Relaxed structures: R-3c Ni3C(01-12) on P42/mnm RuO2(100)

3 cells of Ni3C(01-12) on 5 of RuO2(100), with [2-1-10] along [010]; the film is strained by +3.6% and −1.8% in the plane and −0.4% along its normal. The learned potential PET-MAD placed the film on the substrate, for up to three pairs of terminations. DFT then relaxed up to 6 Å on each side of the interface, with the rest of the substrate held and the rest of the film rigid, and the same atoms of each slab alone.

The interface (24 C, 72 Ni, 60 O and 30 Ru atoms), relaxed in r2SCAN+rVV10:
186
Lattice="0 4.4686 0 -15.5512 0 0 0 0 40.32" pbc="T T F"
O -12.442 1.589 7.353
O -9.332 1.589 7.353
O -6.221 1.589 7.353
O -3.111 1.589 7.353
O -0.001 1.589 7.353
Ru -13.997 2.157 8.281
Ru -10.886 2.157 8.281
Ru -7.776 2.157 8.281
Ru -4.666 2.157 8.281
Ru -1.556 2.157 8.281
O -12.44 3.132 9.126
O -9.329 3.132 9.126
O -6.219 3.132 9.126
O -3.109 3.132 9.126
O 0.001 3.132 9.126
O -13.996 0.871 9.653
O -10.886 0.871 9.653
O -7.775 0.871 9.653
O -4.665 0.871 9.653
O -1.555 0.871 9.653
Ru -12.441 0.006 10.522
Ru -9.331 0.006 10.522
Ru -6.22 0.006 10.522
Ru -3.11 0.006 10.522
Ru 0 0.006 10.522
O -13.995 3.604 11.39
O -10.885 3.604 11.39
O -7.775 3.604 11.39
O -4.665 3.604 11.39
O -1.554 3.604 11.39
O -12.44 1.369 11.901
O -9.33 1.369 11.901
O -6.22 1.369 11.901
O -3.11 1.369 11.901
O 0.001 1.369 11.901
Ru -13.996 2.234 12.765
Ru -10.886 2.234 12.765
Ru -7.776 2.234 12.765
Ru -4.665 2.234 12.765
Ru -1.555 2.234 12.765
O -12.441 3.104 13.634
O -9.331 3.104 13.634
O -6.221 3.104 13.634
O -3.11 3.104 13.634
O 0 3.104 13.634
O -13.996 0.869 14.13
O -10.886 0.869 14.13
O -7.776 0.869 14.13
O -4.665 0.869 14.13
O -1.555 0.869 14.13
Ru -15.545 0.002 15.015
Ru -3.098 0.008 14.973
Ru -12.445 4.457 15.017
Ru -9.339 4.452 15.003
Ru -6.229 4.467 14.968
O -7.785 3.574 15.837
O -4.66 3.621 15.793
O -1.543 3.592 15.831
O -13.996 3.574 15.875
O -10.895 3.56 15.874
O -6.22 1.362 16.313
O -3.076 1.374 16.341
O -9.326 1.309 16.409
O -12.466 1.32 16.453
O -0.006 1.346 16.453
Ru -4.657 2.285 17.119
Ru -7.754 2.217 17.219
Ru -1.566 2.301 17.241
Ru -10.886 2.206 17.28
Ru -14.006 2.274 17.297
O -6.198 3.153 17.947
O -3.145 3.212 17.945
O -9.303 3.092 18.023
O -12.428 3.127 18.113
O -0.034 3.228 18.067
O -4.668 0.978 18.47
O -7.661 0.893 18.678
O -10.847 0.883 18.755
O -14.02 1.016 18.93
O -1.642 1.147 18.926
Ru -3.293 0.011 19.437
Ru -9.202 4.383 19.448
Ru -6.005 4.408 19.429
Ru -0.101 0 19.55
Ru -12.442 4.408 19.573
O -4.59 3.163 20.232
O -10.791 3.365 20.165
O -7.541 3.381 20.177
O -1.772 3.644 20.238
O -14.133 3.43 20.305
Ni -14.013 1.645 20.877
Ni -1.458 1.926 20.891
Ni -11.463 1.872 21.08
Ni -6.741 1.873 21.15
Ni -4.204 1.579 21.161
Ni -9.093 1.747 21.233
Ni -10.183 3.952 21.895
Ni -7.645 4.159 21.939
Ni -4.925 3.803 22.033
Ni -2.197 4.364 22.018
Ni -15.062 3.628 22.053
Ni -12.519 0.036 22.235
C -14.178 0.76 22.549
C -1.205 2.816 22.555
C -9.041 0.74 22.718
C -3.808 0.707 22.684
C -11.619 2.893 22.652
C -6.439 2.855 22.684
Ni -0.247 1.378 23.172
Ni -13.245 2.232 23.246
Ni -2.799 2.143 23.269
Ni -10.61 1.502 23.4
Ni -5.421 1.461 23.36
Ni -7.972 2.088 23.446
Ni -0.968 3.662 24.237
Ni -11.342 3.712 24.321
Ni -6.159 3.722 24.303
Ni -8.751 4.329 24.318
Ni -3.555 4.342 24.306
Ni -13.997 4.411 24.295
Ni -12.104 1.415 25.434
Ni -1.701 1.398 25.416
Ni -14.686 2.201 25.4
Ni -4.288 2.204 25.445
Ni -6.862 1.378 25.497
Ni -9.48 2.209 25.487
C -13.742 0.687 25.971
C -8.545 0.678 25.98
C -3.351 0.682 25.977
C -11.15 2.927 25.981
C -5.948 2.931 25.978
C -0.774 2.933 25.953
Ni -12.781 3.652 26.555
Ni -7.598 3.652 26.555
Ni -2.414 3.652 26.555
Ni -15.367 4.422 26.557
Ni -10.183 4.422 26.557
Ni -5 4.422 26.557
Ni -13.495 1.475 27.646
Ni -8.311 1.475 27.646
Ni -3.127 1.475 27.646
Ni -10.917 2.135 27.646
Ni -5.734 2.135 27.646
Ni -0.55 2.135 27.646
Ni -14.209 3.651 28.726
Ni -9.025 3.651 28.726
Ni -3.841 3.651 28.726
Ni -11.617 4.422 28.727
Ni -6.433 4.422 28.727
Ni -1.25 4.422 28.727
C -13.253 0.691 29.303
C -8.07 0.691 29.303
C -2.886 0.691 29.303
C -10.662 2.913 29.302
C -5.478 2.913 29.302
C -0.294 2.913 29.302
Ni -14.895 1.408 29.885
Ni -9.711 1.408 29.885
Ni -4.527 1.408 29.885
Ni -12.301 2.194 29.89
Ni -7.117 2.194 29.89
Ni -1.934 2.194 29.89
Ni -10.419 3.672 30.957
Ni -5.235 3.672 30.957
Ni -0.051 3.672 30.957
Ni -13.015 4.397 30.956
Ni -7.832 4.397 30.956
Ni -2.648 4.397 30.956
Ni -11.132 1.403 32.126
Ni -5.948 1.403 32.126
Ni -0.764 1.403 32.126
Ni -13.726 2.192 32.125
Ni -8.542 2.192 32.125
Ni -3.358 2.192 32.125
C -12.772 0.724 32.685
C -7.589 0.724 32.685
C -2.405 0.724 32.685
C -15.366 2.874 32.686
C -10.182 2.874 32.686
C -4.998 2.874 32.686
Ni -11.86 3.615 32.973
Ni -6.676 3.615 32.973
Ni -1.492 3.615 32.973
Ni -14.449 4.447 32.976
Ni -9.266 4.447 32.976
Ni -4.082 4.447 32.976

The strained slab of R-3c Ni3C(01-12) alone (24 C and 72 Ni atoms), relaxed in r2SCAN+rVV10:
96
Lattice="0 4.4686 0 -15.5512 0 0 0 0 25.6" pbc="T T F"
Ni -14.3 1.82 6.917
Ni -11.708 1.761 6.917
Ni -9.116 1.82 6.917
Ni -6.524 1.762 6.917
Ni -3.932 1.82 6.917
Ni -1.34 1.762 6.917
Ni -15.432 3.924 7.594
Ni -10.249 3.924 7.593
Ni -5.064 3.923 7.594
Ni -12.841 4.127 7.593
Ni -7.656 4.128 7.593
Ni -2.472 4.128 7.593
C -14.221 0.695 8.294
C -9.037 0.695 8.294
C -3.853 0.695 8.294
C -11.629 2.887 8.294
C -6.445 2.887 8.294
C -1.262 2.887 8.294
Ni -10.535 1.544 9.071
Ni -5.351 1.544 9.071
Ni -0.167 1.544 9.071
Ni -13.127 2.038 9.071
Ni -7.943 2.038 9.071
Ni -2.759 2.038 9.071
Ni -11.372 3.737 9.977
Ni -6.188 3.737 9.977
Ni -1.005 3.737 9.977
Ni -13.965 4.314 9.977
Ni -8.781 4.314 9.977
Ni -3.597 4.314 9.977
Ni -12.035 1.377 11.154
Ni -6.852 1.377 11.154
Ni -1.668 1.377 11.154
Ni -14.629 2.204 11.156
Ni -9.445 2.204 11.156
Ni -4.261 2.204 11.156
C -13.708 0.657 11.637
C -8.525 0.657 11.637
C -3.341 0.657 11.637
C -11.118 2.926 11.636
C -5.934 2.926 11.636
C -0.751 2.926 11.636
Ni -12.756 3.638 12.232
Ni -7.572 3.638 12.232
Ni -2.388 3.638 12.232
Ni -15.341 4.409 12.234
Ni -10.158 4.409 12.234
Ni -4.974 4.409 12.234
Ni -13.469 1.462 13.324
Ni -8.285 1.462 13.324
Ni -3.101 1.462 13.324
Ni -10.891 2.121 13.324
Ni -5.708 2.121 13.324
Ni -0.524 2.121 13.324
Ni -14.183 3.637 14.403
Ni -8.999 3.637 14.403
Ni -3.815 3.637 14.403
Ni -11.591 4.409 14.404
Ni -6.407 4.409 14.404
Ni -1.224 4.409 14.404
C -13.227 0.678 14.98
C -8.044 0.678 14.98
C -2.86 0.678 14.98
C -10.636 2.9 14.98
C -5.452 2.9 14.98
C -0.268 2.9 14.98
Ni -14.869 1.394 15.563
Ni -9.685 1.394 15.563
Ni -4.501 1.394 15.563
Ni -12.275 2.181 15.567
Ni -7.091 2.181 15.567
Ni -1.908 2.181 15.567
Ni -10.393 3.659 16.634
Ni -5.209 3.659 16.634
Ni -0.026 3.659 16.634
Ni -12.99 4.384 16.633
Ni -7.806 4.384 16.633
Ni -2.622 4.384 16.633
Ni -11.106 1.389 17.803
Ni -5.922 1.389 17.803
Ni -0.738 1.389 17.803
Ni -13.7 2.179 17.802
Ni -8.516 2.179 17.802
Ni -3.333 2.179 17.802
C -12.747 0.71 18.363
C -7.563 0.71 18.363
C -2.379 0.71 18.363
C -15.34 2.86 18.363
C -10.156 2.86 18.363
C -4.972 2.86 18.363
Ni -11.834 3.602 18.65
Ni -6.65 3.602 18.65
Ni -1.467 3.602 18.65
Ni -14.424 4.433 18.654
Ni -9.24 4.433 18.654
Ni -4.056 4.433 18.654

The interface (24 C, 72 Ni, 60 O and 30 Ru atoms), relaxed in r2SCAN+rVV10:
186
Lattice="0 4.4686 0 -15.5512 0 0 0 0 40.32" pbc="T T F"
O -12.442 1.589 6.821
O -9.332 1.589 6.821
O -6.221 1.589 6.821
O -3.111 1.589 6.821
O -0.001 1.589 6.821
Ru -13.997 2.157 7.749
Ru -10.886 2.157 7.749
Ru -7.776 2.157 7.749
Ru -4.666 2.157 7.749
Ru -1.556 2.157 7.749
O -12.44 3.132 8.594
O -9.329 3.132 8.594
O -6.219 3.132 8.594
O -3.109 3.132 8.594
O 0.001 3.132 8.594
O -13.996 0.871 9.121
O -10.886 0.871 9.121
O -7.775 0.871 9.121
O -4.665 0.871 9.121
O -1.555 0.871 9.121
Ru -12.441 0.006 9.99
Ru -9.331 0.006 9.99
Ru -6.22 0.006 9.99
Ru -3.11 0.006 9.99
Ru 0 0.006 9.99
O -13.995 3.604 10.858
O -10.885 3.604 10.858
O -7.775 3.604 10.858
O -4.665 3.604 10.858
O -1.554 3.604 10.858
O -12.44 1.369 11.369
O -9.33 1.369 11.369
O -6.22 1.369 11.369
O -3.11 1.369 11.369
O 0.001 1.369 11.369
Ru -13.996 2.234 12.233
Ru -10.886 2.234 12.233
Ru -7.776 2.234 12.233
Ru -4.665 2.234 12.233
Ru -1.555 2.234 12.233
O -12.441 3.104 13.102
O -9.331 3.104 13.102
O -6.221 3.104 13.102
O -3.11 3.104 13.102
O 0 3.104 13.102
O -13.996 0.869 13.598
O -10.886 0.869 13.598
O -7.776 0.869 13.598
O -4.665 0.869 13.598
O -1.555 0.869 13.598
Ru -12.432 0.004 14.444
Ru -0.008 0.003 14.442
Ru -9.325 4.463 14.471
Ru -6.221 4.462 14.481
Ru -3.117 4.463 14.469
O -13.996 3.615 15.274
O -10.876 3.594 15.311
O -1.565 3.593 15.31
O -7.774 3.583 15.352
O -4.67 3.583 15.35
O -12.437 1.375 15.802
O -0.002 1.375 15.797
O -9.341 1.347 15.876
O -6.224 1.345 15.894
O -3.104 1.347 15.871
Ru -13.996 2.285 16.622
Ru -10.907 2.258 16.699
Ru -1.536 2.252 16.692
Ru -7.784 2.235 16.758
Ru -4.663 2.234 16.755
O -15.533 3.175 17.439
O -12.464 3.187 17.443
O -9.363 3.134 17.549
O -3.082 3.134 17.537
O -6.223 3.095 17.61
O -14.004 1.016 18.046
O -1.461 0.952 18.145
O -7.792 0.906 18.197
O -4.661 0.906 18.185
O -10.969 0.958 18.157
Ru -15.369 4.401 18.899
Ru -12.625 4.41 18.906
Ru -9.425 4.44 18.911
Ru -3.009 4.447 18.89
Ru -6.231 4.426 18.969
O -13.988 3.204 19.709
O -11.065 3.648 19.701
O -4.53 3.555 19.721
O -1.383 3.611 19.699
O -7.922 3.532 19.772
Ni -3.827 3.823 21.382
Ni -11.36 4.409 21.384
Ni -1.16 4.355 21.378
Ni -14.022 3.737 21.462
Ni -8.677 3.712 21.474
Ni -6.202 0.098 21.612
C -12.997 0.787 21.908
C -2.736 0.791 21.933
C -7.842 0.819 22.005
C -10.373 2.969 22.032
C -0.084 2.955 22.043
C -5.33 2.986 22.122
Ni -14.643 1.483 22.488
Ni -9.483 1.473 22.507
Ni -12.019 2.2 22.526
Ni -4.299 1.557 22.587
Ni -1.687 2.162 22.559
Ni -6.927 2.278 22.604
Ni -15.383 3.804 23.642
Ni -10.184 3.803 23.646
Ni -2.444 4.437 23.601
Ni -12.772 4.456 23.597
Ni -4.988 3.826 23.711
Ni -7.66 4.462 23.689
Ni -10.933 1.504 24.735
Ni -0.554 1.496 24.73
Ni -13.522 2.276 24.713
Ni -5.75 1.506 24.765
Ni -8.349 2.274 24.755
Ni -3.141 2.282 24.757
C -12.573 0.77 25.289
C -7.394 0.768 25.329
C -2.195 0.764 25.288
C -15.155 3.002 25.31
C -9.987 3.009 25.319
C -4.788 3.008 25.343
Ni -14.205 0.041 25.879
Ni -9.042 0.042 25.908
Ni -3.825 0.046 25.899
Ni -11.632 3.732 25.876
Ni -6.442 3.731 25.903
Ni -1.249 3.731 25.875
Ni -12.342 1.547 26.974
Ni -7.158 1.547 26.974
Ni -1.975 1.547 26.974
Ni -14.948 2.206 26.974
Ni -9.764 2.206 26.974
Ni -4.581 2.206 26.974
Ni -10.482 0.031 28.069
Ni -5.299 0.031 28.069
Ni -0.115 0.031 28.069
Ni -13.08 3.727 28.066
Ni -7.896 3.727 28.066
Ni -2.712 3.727 28.066
C -12.128 0.76 28.645
C -6.944 0.76 28.645
C -1.76 0.76 28.645
C -14.719 2.994 28.643
C -9.535 2.994 28.643
C -4.351 2.994 28.643
Ni -13.772 1.481 29.194
Ni -8.588 1.481 29.194
Ni -3.405 1.481 29.194
Ni -11.18 2.274 29.195
Ni -5.996 2.274 29.195
Ni -0.812 2.274 29.195
Ni -14.467 3.77 30.302
Ni -9.283 3.77 30.302
Ni -4.1 3.77 30.302
Ni -11.877 4.449 30.3
Ni -6.693 4.449 30.3
Ni -1.51 4.449 30.3
Ni -15.209 1.488 31.329
Ni -10.025 1.488 31.329
Ni -4.841 1.488 31.329
Ni -12.616 2.26 31.33
Ni -7.433 2.26 31.33
Ni -2.249 2.26 31.33
C -11.644 0.779 32.003
C -6.461 0.779 32.003
C -1.277 0.779 32.003
C -14.236 2.969 32.003
C -9.052 2.969 32.003
C -3.869 2.969 32.003
Ni -10.671 3.751 32.526
Ni -5.487 3.751 32.526
Ni -0.303 3.751 32.526
Ni -13.262 4.465 32.524
Ni -8.078 4.465 32.524
Ni -2.894 4.465 32.524
Ni -11.508 1.712 33.501
Ni -6.324 1.712 33.501
Ni -1.141 1.712 33.501
Ni -14.1 2.035 33.501
Ni -8.916 2.035 33.501
Ni -3.733 2.035 33.501

The strained slab of R-3c Ni3C(01-12) alone (24 C and 72 Ni atoms), relaxed in r2SCAN+rVV10:
96
Lattice="0 4.4686 0 -15.5512 0 0 0 0 25.6" pbc="T T F"
Ni -11.353 0.08 6.884
Ni -6.17 0.08 6.883
Ni -0.986 0.08 6.883
Ni -13.945 3.707 6.883
Ni -8.762 3.707 6.883
Ni -3.578 3.707 6.884
C -13.046 0.811 7.156
C -7.862 0.811 7.155
C -2.679 0.811 7.156
C -10.454 2.975 7.156
C -5.27 2.975 7.156
C -0.087 2.976 7.156
Ni -14.691 1.496 7.7
Ni -9.507 1.496 7.701
Ni -4.324 1.496 7.701
Ni -12.1 2.291 7.7
Ni -6.916 2.29 7.7
Ni -1.732 2.291 7.7
Ni -12.8 0.029 8.897
Ni -7.615 0.029 8.896
Ni -2.432 0.029 8.897
Ni -15.392 3.759 8.896
Ni -10.208 3.759 8.896
Ni -5.025 3.759 8.896
Ni -10.914 1.502 9.948
Ni -5.731 1.502 9.948
Ni -0.547 1.502 9.948
Ni -13.506 2.287 9.951
Ni -8.322 2.287 9.951
Ni -3.138 2.287 9.95
C -12.553 0.783 10.545
C -7.369 0.783 10.545
C -2.186 0.783 10.545
C -15.145 3.004 10.545
C -9.961 3.004 10.545
C -4.777 3.004 10.545
Ni -14.191 0.045 11.131
Ni -9.007 0.045 11.131
Ni -3.824 0.045 11.131
Ni -11.599 3.743 11.131
Ni -6.415 3.743 11.131
Ni -1.231 3.743 11.131
Ni -12.312 1.562 12.202
Ni -7.128 1.562 12.202
Ni -1.945 1.562 12.202
Ni -14.918 2.222 12.202
Ni -9.735 2.222 12.202
Ni -4.551 2.222 12.202
Ni -10.452 0.046 13.297
Ni -5.269 0.046 13.297
Ni -0.085 0.046 13.297
Ni -13.05 3.742 13.294
Ni -7.866 3.742 13.294
Ni -2.682 3.742 13.294
C -12.098 0.775 13.874
C -6.914 0.775 13.874
C -1.73 0.775 13.874
C -14.689 3.01 13.872
C -9.505 3.01 13.872
C -4.321 3.01 13.872
Ni -13.742 1.496 14.423
Ni -8.558 1.496 14.423
Ni -3.375 1.496 14.423
Ni -11.15 2.289 14.424
Ni -5.966 2.289 14.424
Ni -0.782 2.289 14.424
Ni -14.437 3.785 15.53
Ni -9.253 3.785 15.53
Ni -4.07 3.785 15.53
Ni -11.847 4.465 15.528
Ni -6.663 4.465 15.528
Ni -1.48 4.465 15.528
Ni -15.179 1.503 16.558
Ni -9.995 1.503 16.558
Ni -4.811 1.503 16.558
Ni -12.587 2.276 16.558
Ni -7.403 2.276 16.558
Ni -2.219 2.276 16.558
C -11.615 0.794 17.231
C -6.431 0.794 17.231
C -1.247 0.794 17.231
C -14.206 2.985 17.231
C -9.023 2.985 17.231
C -3.839 2.985 17.231
Ni -13.232 0.011 17.753
Ni -8.048 0.011 17.753
Ni -2.865 0.011 17.753
Ni -10.641 3.766 17.755
Ni -5.457 3.766 17.755
Ni -0.274 3.766 17.755
Ni -11.478 1.727 18.729
Ni -6.295 1.727 18.729
Ni -1.111 1.727 18.729
Ni -14.07 2.051 18.729
Ni -8.886 2.051 18.729
Ni -3.703 2.051 18.729
